Relaxed structures from a DFT study of interstitial H near the interface of HfO2/SiO2 on Si0.5Ge0.5(001) strained to Si

They can include metastable forms and reference structures, such as a clean host or a free molecule. Learned potentials proposed many of the starting structures, and made any amorphous part.

A periodic cell (Ge40H5Hf33O130Si82, net moment 1 μB), relaxed in r2SCAN:
290
Lattice="10.8885 0 0 0 10.8885 0 1.0953 -0.3708 38.3968" pbc="T T T"
O 2.893 2.728 0.001
O 8.365 8.101 0.058
Si 9.498 9.265 0.143
Si 4.069 3.854 0.159
Si 2.013 7.048 0.239
Si 4.092 9.42 0.223
Si 1.632 1.73 0.271
Si 7.526 1.801 0.424
Si 9.17 3.606 0.434
Si 7.252 6.956 0.355
Si 0.256 8.108 1.435
Si 2.885 0.078 1.483
Si 5.696 2.75 1.54
Ge 5.655 8.22 1.543
Si 8.524 0.038 1.571
Si 3.072 5.481 1.575
Ge 0.124 2.791 1.684
Si 8.362 5.398 1.678
Si 4.315 1.363 2.898
Si 9.824 6.778 2.928
Ge 1.606 9.502 2.884
Ge 7.077 9.591 2.949
Ge 1.614 4.184 2.984
Ge 4.376 6.823 3.03
Ge 9.81 1.303 3.111
Ge 6.992 4.074 3.068
Si 5.65 0.017 4.344
Si 2.989 2.726 4.298
Si 8.456 8.158 4.291
Si 8.425 2.722 4.424
Si 0.236 5.486 4.407
Si 2.989 8.21 4.359
Ge 0.329 10.828 4.449
Ge 5.704 5.473 4.497
Ge 7.052 1.339 5.766
Ge 1.697 1.392 5.801
Ge 4.271 4.063 5.793
Si 9.8 4.087 5.789
Ge 1.644 6.831 5.764
Ge 7.147 6.86 5.821
Si 4.35 9.536 5.774
Ge 9.754 9.485 5.785
Si 3.04 0.007 7.194
Si 8.441 0.008 7.168
Si 0.264 2.725 7.177
Ge 5.704 2.726 7.194
Si 8.48 5.441 7.199
Si 2.983 5.473 7.182
Ge 0.266 8.156 7.218
Si 5.704 8.183 7.186
Si 9.799 1.355 8.548
Ge 4.357 1.37 8.639
Ge 1.653 4.091 8.579
Ge 7.101 4.095 8.609
Si 4.371 6.776 8.556
Ge 1.66 9.549 8.604
Ge 7.12 9.522 8.581
Ge 9.791 6.792 8.654
Si 3.038 8.121 9.934
Ge 5.788 0.019 10.025
Si 11.107 -0.003 9.958
Si 8.478 2.694 9.967
Si 3.047 2.799 10.016
Si 5.697 5.436 9.993
Si 8.458 8.187 10.045
Ge 0.292 5.421 10.06
Ge 1.632 1.382 11.266
Ge 4.407 9.456 11.328
Ge 9.75 4.056 11.439
Ge 1.702 6.824 11.424
Ge 7.086 6.774 11.396
Si 9.804 9.548 11.431
Ge 7.175 1.383 11.473
Si 4.417 4.105 11.47
Si 3.029 0 12.558
Ge 11.175 2.666 12.793
Si 3.086 5.499 12.85
Si 11.167 8.172 12.78
Si 8.468 -0.043 12.908
Si 5.796 2.738 12.872
Si 8.429 5.447 12.858
Ge 5.77 8.164 12.872
Si 4.458 1.149 13.981
Ge 1.74 9.57 14.012
Ge 1.764 4.027 14.12
Si 9.81 6.841 14.123
Ge 9.849 1.288 14.298
Ge 7.12 4.095 14.385
Ge 4.327 6.887 14.362
Ge 7.162 9.487 14.42
Si 2.951 2.308 15.241
Si 0.678 0.168 15.468
Si 3.361 8.769 15.549
Si 5.189 10.379 15.488
Si 8.873 2.969 15.615
Si 5.963 5.793 15.641
Si 8.396 7.834 15.737
O 1.767 1.332 15.842
O 7.206 6.77 16.044
O 10.043 4.043 16.063
Si 0.664 4.717 16.081
H 0.594 6.169 16.303
O 3.675 2.87 16.597
H 5.426 0.077 16.838
O 11.283 10.26 16.872
O 8.31 2.24 16.97
O 2.568 8.681 17.019
O 5.212 5.565 17.07
O 8.984 8.206 17.228
O 1.558 4.152 17.345
Si 2.816 3.304 17.909
O 6.118 3.306 17.922
Si 1.336 9.363 17.861
Si 7.545 2.689 18.322
O 9.836 5.956 18.274
H 10.702 3.487 18.419
Si 5.289 4.614 18.361
Si 9.782 7.562 18.499
O 11.268 8.225 18.522
O 2.449 2.015 18.786
O 3.783 4.243 18.81
Si 9.887 4.507 19.027
O 1.971 10.304 19.017
O 8.404 3.831 19.078
O 7.231 1.44 19.266
O 6.05 5.332 19.589
Si 1.987 0.847 19.792
O 9.014 7.817 19.936
O 11.353 1.26 20.189
O 6.58 10.045 20.336
O 10.452 4.791 20.506
Si 7.415 0.54 20.583
O 9.023 0.314 20.751
O 2.883 0.738 21.133
Si 6.304 5.147 21.172
Si 10.308 1.05 21.376
Si 9.158 8.02 21.544
O 7.714 4.596 21.709
Hf 5.904 8.792 21.671
O 5.16 4.145 21.763
O 6.231 6.666 21.765
O 10.284 9.023 21.936
O 6.973 1.233 21.965
O 3.169 5.796 21.998
O 9.974 2.441 22.22
Hf 9.664 4.476 22.226
O 4.032 8.275 22.195
O 9.309 6.617 22.406
O 7.784 8.537 22.354
O 2.738 3.193 22.529
Si 3.788 4.404 22.539
O 1.448 7.715 22.502
O 10.98 0.318 22.661
Si 2.92 7.22 22.707
O 5.304 10.308 22.91
Hf 3.077 1.076 23.074
O 11.245 4.846 23.487
Hf 11.509 9.274 23.467
Hf 7.522 6.613 23.59
O 2.514 10.007 23.588
Hf 6.5 0.871 23.86
O 4.818 1.98 23.911
O 1.535 1.823 24.079
O 3.768 4.642 24.192
O 6.398 5.024 24.165
Hf 10.378 1.559 24.293
O 8.347 1.996 24.325
O 8.809 4.878 24.302
O 5.812 7.635 24.3
O 3.269 7.251 24.379
Hf 1.784 3.842 24.528
Hf 4.36 9.232 24.46
O 11.388 7.869 25.009
Hf 10.365 6.072 25.062
O 8.629 7.442 25.087
O 10.581 10.623 25.066
O 6.168 10.161 25.213
Hf 7.439 3.622 25.34
Hf 4.987 5.965 25.314
O 3.668 0.336 25.402
O 10.943 3.085 25.597
O 1.31 5.508 25.806
O 6.516 1.691 25.863
Hf 4.48 2.214 26.051
O 2.659 3.029 26.243
O 5.526 4.029 26.268
Hf 2.096 7.337 26.346
O 3.667 8.784 26.368
O 6.624 6.304 26.66
O 3.698 6.041 26.834
O 8.554 9.783 26.836
O 9.725 6.025 26.933
Hf 6.77 -0.231 27.077
Hf 8.238 7.6 27.093
Hf 10.472 10.431 27.126
O 1.408 0.788 27.185
O 7.941 3.776 27.228
O 1.234 9.138 27.207
Hf 2.973 10.487 27.246
O 9.877 1.464 27.369
Hf 0.89 2.727 27.5
O 4.644 0.911 27.686
O 6.451 8.835 27.883
Hf 6.454 4.93 28.218
O 9.922 7.967 28.346
O 1.892 6.921 28.407
O 7.222 1.151 28.506
O 10.337 3.936 28.525
Hf 8.828 2.515 28.703
O 2.192 3.815 28.653
O 4.857 3.683 28.797
Hf 3.329 5.496 28.822
O 7.968 6.192 28.872
Hf 9.901 5.879 29.077
O 5.177 6.406 29.174
O 2.727 9.731 29.206
O 10.576 10.353 29.207
Hf 11.671 8.528 29.311
Hf 5.561 1.894 29.531
O 0.895 1.886 29.678
O 7.259 3.488 29.732
Hf 5.744 8.337 29.72
O 5.38 10.492 29.983
O 3.697 1.514 30.229
O 11.017 6.952 30.443
Hf 2.335 2.986 30.527
O 9.241 1.894 30.594
O 2.879 5.127 30.713
O 7.359 8.212 30.704
Hf 3.58 10.369 30.85
Hf 10.87 0.507 30.915
O 9.508 4.674 31.069
O 4.382 8.477 31.216
O 11.768 9.373 31.218
O 5.827 2.512 31.565
Hf 7.899 3.255 31.722
O 1.919 0.864 31.935
O 1.035 3.697 31.976
Si 10.554 4.509 32.281
Si 7.688 8.42 32.272
O 3.483 3.392 32.402
O 7.061 4.941 32.413
O 9.149 7.863 32.546
Hf 11.141 7.876 32.474
O 9.857 0.112 32.605
O 2.375 7.219 32.588
O 7.436 9.97 32.636
Si 4.812 2.608 32.844
Hf 2.49 5.192 32.789
O 11.213 5.82 32.947
O 7.781 1.721 32.962
O 3.191 9.843 33.021
O 6.482 7.605 33.094
Si 8.384 0.261 33.248
O 4.241 1.123 33.209
Si 2.728 0.481 33.318
O 4.714 5.952 33.28
Hf 4.04 7.958 33.284
O 9.752 3.581 33.384
Si 6.364 5.951 33.431
O 5.435 3.319 34.174
O 11.197 8.721 34.267
O 1.921 0.78 34.647
O 2.427 5.203 34.751
O 7.186 5.855 34.842
O 8.253 0.07 34.871
Si 9.984 3.435 35.044
O 3.408 7.624 35.144
O 11.51 2.88 35.394
O 8.788 2.514 35.586
O 9.65 4.92 35.574
O 9.264 7.475 35.581
O 3.49 2.553 35.657
Si 5.118 2.803 35.705
Si 10.765 8.141 35.702
O 6.197 1.57 35.848
Si 1.962 1.96 35.769
Si 8.499 6.061 35.792
Si 2.443 6.454 35.772
Si 7.81 1.245 35.886
O 11.825 6.977 36.071
O 5.47 3.806 36.947
O 10.843 9.226 36.942
O 1.897 1.258 37.23
O 2.892 5.885 37.229
O 7.914 5.96 37.304
O 8.162 0.777 37.383
H 5.801 9.592 37.379
H 10.745 3.658 37.501
O 4.076 7.922 38.198

A periodic cell (Ge40H5Hf33O130Si82, net moment 1 μB), relaxed in r2SCAN:
290
Lattice="10.8885 0 0 0 10.8885 0 1.0953 -0.3708 38.3968" pbc="T T T"
O 8.316 8.114 0.045
Si 9.465 9.261 0.148
Si 4.037 3.85 0.165
Si 1.974 7.045 0.25
Si 4.04 9.426 0.235
Si 1.598 1.73 0.268
Si 7.216 6.958 0.35
Si 7.488 1.798 0.433
Si 9.121 3.606 0.44
Si 0.205 8.096 1.446
Si 2.833 0.081 1.497
Si 5.647 2.738 1.547
Ge 5.606 8.214 1.538
Si 8.479 0.032 1.575
Si 3.029 5.475 1.582
Ge 0.077 2.785 1.678
Si 8.309 5.399 1.683
Si 4.254 1.37 2.912
Si 9.762 6.778 2.941
Ge 1.542 9.506 2.891
Ge 7.02 9.591 2.949
Ge 1.554 4.184 2.984
Ge 4.321 6.827 3.034
Ge 9.755 1.307 3.112
Ge 6.93 4.078 3.069
Si 5.58 0.01 4.344
Si 2.917 2.731 4.307
Si 8.388 8.157 4.298
Si 8.358 2.721 4.42
Si 0.167 5.476 4.412
Si 2.924 8.211 4.357
Ge 5.636 5.473 4.504
Ge 0.258 10.828 4.459
Ge 6.977 1.343 5.762
Ge 1.618 1.4 5.813
Ge 4.189 4.076 5.803
Si 9.719 4.083 5.795
Ge 1.57 6.834 5.762
Ge 7.069 6.866 5.833
Si 4.271 9.539 5.777
Ge 9.675 9.489 5.795
Si 2.956 0.003 7.197
Si 8.349 0.007 7.175
Ge 5.615 2.723 7.188
Si 11.051 2.718 7.191
Si 8.394 5.435 7.203
Si 2.898 5.486 7.196
Si 5.608 8.185 7.194
Ge 11.073 8.151 7.219
Ge 4.266 1.369 8.636
Si 9.689 1.351 8.567
Ge 1.549 4.1 8.574
Ge 6.995 4.102 8.606
Si 4.268 6.804 8.582
Ge 7.015 9.53 8.587
Ge 1.57 9.551 8.606
Ge 9.694 6.795 8.651
Ge 5.672 0.013 10.04
Si 10.991 -0.032 9.959
Si 8.341 2.684 9.966
Si 2.941 2.797 9.99
Si 5.584 5.438 9.992
Si 2.945 8.161 9.97
Si 8.352 8.188 10.03
Ge 11.079 5.43 10.059
Ge 1.542 1.355 11.229
Ge 9.621 4.055 11.403
Ge 6.963 6.796 11.387
Ge 1.589 6.85 11.43
Ge 4.294 9.5 11.409
Si 9.674 9.534 11.443
Ge 7.036 1.382 11.501
Si 4.287 4.105 11.451
Si 2.91 0.063 12.637
Ge 11.048 2.633 12.697
Si 8.294 5.447 12.805
Si 2.965 5.499 12.822
Si 11.041 8.182 12.802
Si 8.333 -0.07 12.909
Si 5.601 2.729 12.87
Ge 5.658 8.161 12.911
Ge 1.544 4.064 14.028
Ge 1.604 9.598 14.048
Si 4.225 1.291 14.141
Ge 9.745 1.272 14.239
Si 9.674 6.807 14.153
Ge 6.943 4.11 14.302
Ge 4.183 6.877 14.378
Ge 7.025 9.52 14.474
Si 10.874 5.211 15.341
Si 2.632 2.483 15.361
Si 8.704 2.978 15.446
Si 0.533 0.184 15.521
Si 3.252 8.788 15.543
Si 5.036 10.426 15.507
Si 5.825 5.766 15.632
Si 8.24 7.815 15.744
O 1.543 1.403 15.955
O 9.8 4.095 15.984
O 7.033 6.769 16.078
H 0.714 5.863 16.456
O 3.15 3.258 16.71
O 8.206 2.188 16.823
H 5.277 0.03 16.898
O 11.175 10.268 16.944
O 2.485 8.692 17.032
O 5.135 5.397 17.072
O 8.927 8.015 17.246
Si 1.263 9.352 17.882
Si 7.857 2.656 18.298
Si 2.717 3.323 18.256
O 6.681 3.711 18.284
O 1.224 4.033 18.41
O 9.999 5.843 18.37
Si 5.389 4.697 18.481
Si 9.777 7.475 18.512
O 11.231 8.178 18.527
O 9.512 3.221 18.832
O 2.667 1.847 18.874
H 10.032 2.408 19.029
O 3.963 4.089 18.975
Si 10.718 4.568 19.024
O 1.883 10.236 19.093
O 7.469 1.491 19.288
O 5.934 5.642 19.664
Si 2.035 0.757 19.873
O 9.01 7.735 19.942
O 11.408 1.35 20.19
O 6.683 10.069 20.304
Si 7.541 0.53 20.601
O 10.821 4.718 20.591
O 9.148 0.284 20.74
O 2.872 0.61 21.23
Si 6.438 5.206 21.153
O 7.892 4.527 21.319
Si 10.392 1.049 21.415
Si 9.225 8.002 21.54
Hf 6.022 8.799 21.659
O 5.346 4.166 21.787
O 6.453 6.668 21.865
O 10.417 8.95 21.87
O 7.1 1.226 21.968
O 3.298 5.749 21.999
O 4.169 8.22 22.145
O 10.037 2.439 22.231
Hf 9.742 4.484 22.21
O 9.343 6.589 22.387
O 7.905 8.601 22.379
O 2.905 3.144 22.507
Si 3.943 4.366 22.542
O 1.58 7.681 22.476
O 11.042 0.282 22.67
Si 3.051 7.185 22.69
O 5.428 10.277 22.903
Hf 3.183 1.048 23.155
Hf 0.725 9.223 23.444
O 11.334 4.824 23.477
O 2.608 9.949 23.601
Hf 7.624 6.681 23.692
Hf 6.626 0.853 23.88
O 4.968 1.973 23.901
O 1.599 1.821 24.056
O 6.517 5.041 24.148
O 3.887 4.606 24.195
Hf 10.461 1.538 24.331
O 8.441 1.989 24.327
O 8.901 4.875 24.258
O 3.394 7.227 24.361
O 5.916 7.652 24.355
Hf 1.887 3.829 24.518
Hf 4.457 9.224 24.474
O 11.502 7.828 24.982
Hf 10.473 6.034 25.085
O 8.788 7.475 25.128
O 10.672 10.593 25.066
O 6.231 10.166 25.237
Hf 7.52 3.613 25.344
Hf 5.078 5.948 25.317
O 3.729 0.351 25.354
O 11.024 3.094 25.592
O 1.425 5.491 25.8
O 6.616 1.691 25.873
Hf 4.56 2.214 26.026
O 2.73 3.023 26.248
O 5.618 4.033 26.256
Hf 2.192 7.331 26.351
O 3.748 8.786 26.367
O 6.739 6.291 26.639
O 3.799 6.045 26.837
O 9.832 6.004 26.949
O 8.618 9.79 26.855
Hf 6.813 -0.235 27.11
Hf 8.33 7.613 27.128
Hf 10.539 10.421 27.13
O 1.474 0.785 27.173
O 8.031 3.774 27.224
O 1.306 9.127 27.196
Hf 3.045 10.494 27.234
O 9.945 1.462 27.344
Hf 0.968 2.725 27.502
O 4.741 0.883 27.662
O 6.536 8.808 27.89
Hf 6.542 4.931 28.216
O 10.002 7.967 28.349
O 1.98 6.917 28.402
O 7.299 1.147 28.522
O 10.415 3.924 28.533
Hf 8.905 2.503 28.702
O 2.266 3.809 28.655
O 4.929 3.698 28.785
Hf 3.416 5.48 28.828
O 8.053 6.192 28.872
Hf 9.984 5.863 29.089
O 5.262 6.398 29.172
O 2.789 9.741 29.194
O 10.648 10.348 29.204
Hf 0.865 8.524 29.311
Hf 5.625 1.903 29.517
O 0.955 1.878 29.666
O 7.331 3.488 29.719
Hf 5.802 8.332 29.723
O 5.445 10.488 29.971
O 3.76 1.517 30.203
O 11.099 6.947 30.44
Hf 2.388 2.979 30.529
O 9.309 1.895 30.594
O 2.942 5.125 30.71
O 7.417 8.204 30.699
Hf 3.646 10.374 30.841
Hf 10.931 0.502 30.915
O 9.566 4.682 31.059
O 4.43 8.477 31.209
O 0.938 9.372 31.218
O 5.877 2.523 31.553
Hf 7.956 3.255 31.719
O 1.98 0.87 31.916
O 1.082 3.699 31.971
Si 10.603 4.513 32.279
Si 7.741 8.409 32.269
O 3.528 3.386 32.395
O 7.101 4.939 32.397
O 9.201 7.847 32.535
Hf 11.193 7.879 32.48
O 9.906 0.108 32.599
O 2.42 7.221 32.587
O 7.49 9.959 32.629
Si 4.862 2.61 32.835
Hf 2.541 5.193 32.789
O 7.825 1.712 32.941
O 11.262 5.821 32.947
O 3.239 9.846 33.013
O 6.526 7.599 33.083
Si 8.431 0.255 33.242
O 4.295 1.12 33.19
Si 2.779 0.484 33.307
O 4.751 5.951 33.263
Hf 4.082 7.96 33.288
O 9.782 3.587 33.37
Si 6.401 5.944 33.417
O 5.465 3.326 34.17
O 11.219 8.73 34.266
O 1.951 0.784 34.621
O 2.469 5.202 34.746
O 7.21 5.843 34.829
O 8.284 0.072 34.863
Si 10.005 3.435 35.037
O 3.443 7.617 35.14
O 11.53 2.88 35.376
O 3.508 2.545 35.639
O 8.804 2.515 35.565
O 9.671 4.92 35.564
O 9.282 7.47 35.568
Si 5.135 2.802 35.701
Si 10.78 8.141 35.699
O 6.214 1.568 35.826
Si 1.979 1.956 35.755
Si 8.517 6.057 35.787
Si 2.468 6.453 35.77
Si 7.827 1.246 35.876
O 11.847 6.977 36.045
O 10.843 9.213 36.947
O 5.468 3.794 36.953
O 1.891 1.252 37.209
O 2.889 5.881 37.231
O 7.914 5.954 37.289
O 8.161 0.783 37.375
H 5.742 9.603 37.389
H 10.686 3.649 37.499
O 4.016 7.935 38.208
O 3.947 2.366 38.39

A periodic cell (Ge40H5Hf33O130Si82, charge -1), relaxed in r2SCAN:
290
Lattice="10.8885 0 0 0 10.8885 0 1.0953 -0.3708 38.3968" pbc="T T T"
O 2.853 2.751 0.021
O 8.313 8.13 0.061
Si 9.469 9.271 0.132
Si 4.043 3.862 0.161
Si 1.976 7.051 0.232
Si 4.041 9.439 0.231
Si 1.602 1.74 0.27
Si 7.217 6.967 0.339
Si 7.491 1.806 0.42
Si 9.124 3.617 0.436
Si 0.207 8.103 1.433
Si 2.836 0.093 1.498
Si 5.653 2.748 1.54
Ge 5.606 8.222 1.53
Si 8.483 0.043 1.566
Si 3.031 5.489 1.575
Ge 0.076 2.794 1.678
Si 8.31 5.41 1.677
Si 4.258 1.382 2.91
Si 9.764 6.79 2.934
Ge 1.541 9.513 2.883
Ge 7.02 9.602 2.94
Ge 1.555 4.197 2.977
Ge 4.318 6.84 3.03
Ge 9.752 1.317 3.11
Ge 6.931 4.089 3.063
Si 5.586 0.023 4.343
Si 2.917 2.745 4.305
Si 8.386 8.169 4.293
Si 8.358 2.734 4.418
Si 0.171 5.49 4.407
Si 2.922 8.223 4.356
Ge 5.635 5.482 4.496
Ge 0.257 10.836 4.451
Ge 1.614 1.409 5.803
Ge 6.978 1.358 5.761
Ge 4.189 4.089 5.801
Si 9.722 4.098 5.79
Ge 1.57 6.846 5.76
Ge 7.067 6.875 5.824
Ge 9.674 9.501 5.791
Si 4.272 9.552 5.775
Si 2.952 0.02 7.193
Si 8.352 0.024 7.173
Ge 5.616 2.735 7.187
Si 11.057 2.732 7.185
Si 2.9 5.502 7.195
Si 8.395 5.45 7.197
Si 5.615 8.197 7.189
Ge 11.072 8.162 7.215
Ge 4.266 1.381 8.636
Si 9.696 1.366 8.567
Ge 1.553 4.113 8.57
Ge 6.998 4.115 8.602
Si 4.272 6.819 8.583
Ge 7.019 9.544 8.583
Ge 1.567 9.562 8.603
Ge 9.697 6.805 8.65
Ge 5.674 0.024 10.039
Si 11.003 -0.012 9.965
Si 8.343 2.702 9.971
Si 2.943 2.813 9.993
Si 5.595 5.457 9.993
Si 2.945 8.178 9.976
Si 8.355 8.202 10.031
Ge 11.083 5.438 10.059
Ge 1.546 1.375 11.237
Si 4.296 4.124 11.446
Ge 9.626 4.07 11.41
Ge 6.968 6.815 11.389
Ge 1.592 6.858 11.427
Ge 4.297 9.517 11.417
Si 9.683 9.545 11.441
Ge 7.034 1.395 11.496
Si 2.922 0.092 12.649
Ge 11.046 2.641 12.708
Si 2.976 5.518 12.826
Si 8.302 5.476 12.811
Si 11.054 8.192 12.802
Si 8.332 -0.05 12.91
Si 5.618 2.751 12.873
Ge 5.66 8.167 12.919
Ge 1.552 4.079 14.014
Ge 1.613 9.611 14.038
Si 4.24 1.322 14.159
Si 9.688 6.828 14.164
Ge 9.737 1.287 14.25
Ge 6.962 4.132 14.296
Ge 4.202 6.876 14.401
Ge 7.024 9.526 14.475
Si 10.893 5.223 15.342
Si 2.634 2.517 15.381
Si 0.533 0.189 15.515
Si 8.683 2.977 15.479
Si 3.255 8.799 15.543
Si 5.049 10.447 15.519
Si 5.844 5.757 15.67
Si 8.252 7.841 15.771
O 1.556 1.401 15.894
O 9.807 4.102 15.912
O 7.048 6.783 16.07
H 0.762 5.87 16.432
O 3.076 3.289 16.735
O 8.106 2.201 16.783
H 5.297 0.042 16.907
O 11.201 10.283 16.925
O 2.484 8.699 17.007
O 5.16 5.361 17.081
O 8.939 8.096 17.238
Si 1.288 9.391 17.898
Si 7.835 2.67 18.32
Si 2.559 3.362 18.28
O 6.388 3.411 18.276
O 1.033 3.967 18.325
O 10.052 5.933 18.268
Si 5.3 4.583 18.49
Si 9.796 7.511 18.511
O 11.232 8.255 18.544
O 9.155 3.555 18.675
O 2.632 1.892 18.908
Si 10.472 4.495 18.922
O 3.782 4.215 18.962
O 1.979 10.265 19.054
O 7.557 1.389 19.229
O 5.977 5.505 19.631
Si 2.041 0.766 19.912
O 9 7.736 19.927
O 11.458 1.249 20.31
O 6.629 10.046 20.288
O 10.714 4.726 20.486
Si 7.579 0.479 20.569
H 9.378 2.321 20.688
O 9.108 0.056 20.873
O 2.977 0.601 21.213
Si 6.411 5.16 21.161
Si 10.205 1.25 21.358
O 7.85 4.515 21.463
Si 9.227 8 21.526
Hf 6.022 8.796 21.649
O 5.288 4.14 21.778
O 6.394 6.649 21.827
O 7.063 1.215 21.921
O 10.447 8.896 21.855
O 3.283 5.772 22.001
Hf 9.776 4.453 22.149
O 4.175 8.239 22.234
O 9.337 6.581 22.378
O 7.889 8.567 22.368
O 2.839 3.164 22.515
Si 3.898 4.374 22.536
O 1.584 7.731 22.498
O 10.372 2.578 22.6
O 10.839 0.315 22.687
Si 3.03 7.198 22.712
O 5.412 10.289 22.897
Hf 3.181 1.044 23.125
Hf 0.686 9.312 23.417
O 11.365 4.959 23.46
Hf 7.625 6.629 23.634
O 2.608 9.983 23.61
Hf 6.607 0.866 23.823
O 4.934 1.984 23.904
O 1.654 1.769 24.136
O 6.502 5.008 24.146
O 3.86 4.604 24.192
Hf 10.471 1.519 24.35
O 8.416 1.962 24.328
O 8.904 4.877 24.278
O 3.38 7.213 24.387
O 5.914 7.618 24.351
Hf 4.468 9.203 24.44
Hf 1.833 3.828 24.47
Hf 10.486 6.073 25.031
O 11.507 7.856 24.977
O 8.757 7.467 25.096
O 10.73 10.526 25.09
O 6.27 10.154 25.19
Hf 7.549 3.609 25.317
Hf 5.072 5.936 25.3
O 3.776 0.343 25.391
O 11.041 3.139 25.59
O 1.414 5.501 25.811
O 6.599 1.68 25.871
Hf 4.571 2.228 26.026
O 2.749 3.045 26.228
O 5.633 4.029 26.267
Hf 2.187 7.335 26.316
O 3.755 8.789 26.353
O 6.732 6.296 26.65
O 3.806 6.044 26.838
O 8.637 9.778 26.839
O 9.821 6.026 26.929
Hf 6.858 -0.225 27.045
Hf 8.338 7.597 27.083
Hf 10.563 10.407 27.108
O 1.493 0.795 27.186
O 8.037 3.764 27.22
O 1.331 9.131 27.21
Hf 3.063 10.493 27.218
O 9.957 1.458 27.304
Hf 0.992 2.743 27.456
O 4.716 0.927 27.685
O 6.517 8.846 27.873
Hf 6.547 4.927 28.198
O 10.018 7.977 28.336
O 1.976 6.914 28.401
O 7.303 1.139 28.504
O 10.426 3.921 28.52
O 2.276 3.814 28.649
Hf 8.918 2.494 28.668
O 4.941 3.692 28.791
Hf 3.418 5.496 28.806
O 8.066 6.177 28.87
Hf 9.998 5.872 29.042
O 5.265 6.409 29.174
O 2.821 9.731 29.192
O 10.664 10.353 29.209
Hf 0.879 8.525 29.297
Hf 5.634 1.89 29.506
O 0.966 1.887 29.686
O 7.341 3.469 29.712
Hf 5.806 8.346 29.696
O 5.449 10.503 29.992
O 3.77 1.522 30.231
O 11.093 6.955 30.44
Hf 2.404 2.987 30.514
O 9.311 1.884 30.581
O 2.948 5.136 30.707
O 7.423 8.221 30.682
Hf 3.645 10.377 30.839
Hf 10.94 0.509 30.901
O 9.575 4.664 31.068
O 4.449 8.482 31.215
O 0.971 9.373 31.215
O 5.892 2.517 31.56
Hf 7.969 3.25 31.688
O 1.992 0.864 31.935
O 1.102 3.702 31.976
Si 7.749 8.422 32.248
Si 10.618 4.509 32.277
O 3.544 3.397 32.397
O 7.121 4.935 32.396
Hf 11.199 7.878 32.446
O 9.207 7.864 32.531
O 9.923 0.106 32.602
O 2.43 7.227 32.585
O 7.497 9.969 32.628
Si 4.875 2.617 32.833
Hf 2.55 5.197 32.765
O 11.271 5.823 32.944
O 7.85 1.726 32.952
O 3.267 9.851 33.034
O 6.545 7.602 33.072
Si 8.447 0.262 33.232
O 4.305 1.14 33.23
Si 2.796 0.487 33.315
O 4.77 5.955 33.261
Hf 4.099 7.963 33.263
O 9.817 3.585 33.386
Si 6.418 5.949 33.401
O 5.476 3.337 34.175
O 11.236 8.723 34.255
O 1.968 0.785 34.636
O 2.478 5.204 34.738
O 7.226 5.85 34.823
O 8.296 0.076 34.86
Si 10.024 3.439 35.038
O 3.465 7.623 35.139
O 11.545 2.885 35.405
O 8.827 2.519 35.586
O 9.684 4.92 35.583
O 9.3 7.471 35.578
O 3.521 2.551 35.668
Si 5.147 2.81 35.694
Si 2.488 6.459 35.749
Si 10.801 8.141 35.682
O 6.23 1.581 35.838
Si 1.994 1.96 35.758
Si 8.53 6.06 35.776
Si 7.842 1.252 35.865
O 11.871 6.988 36.061
O 10.848 9.217 36.939
O 5.477 3.8 36.958
O 1.901 1.254 37.219
O 2.909 5.884 37.221
O 7.919 5.964 37.284
O 8.167 0.782 37.371
H 5.743 9.619 37.388
H 10.704 3.669 37.506
O 4.012 7.953 38.215
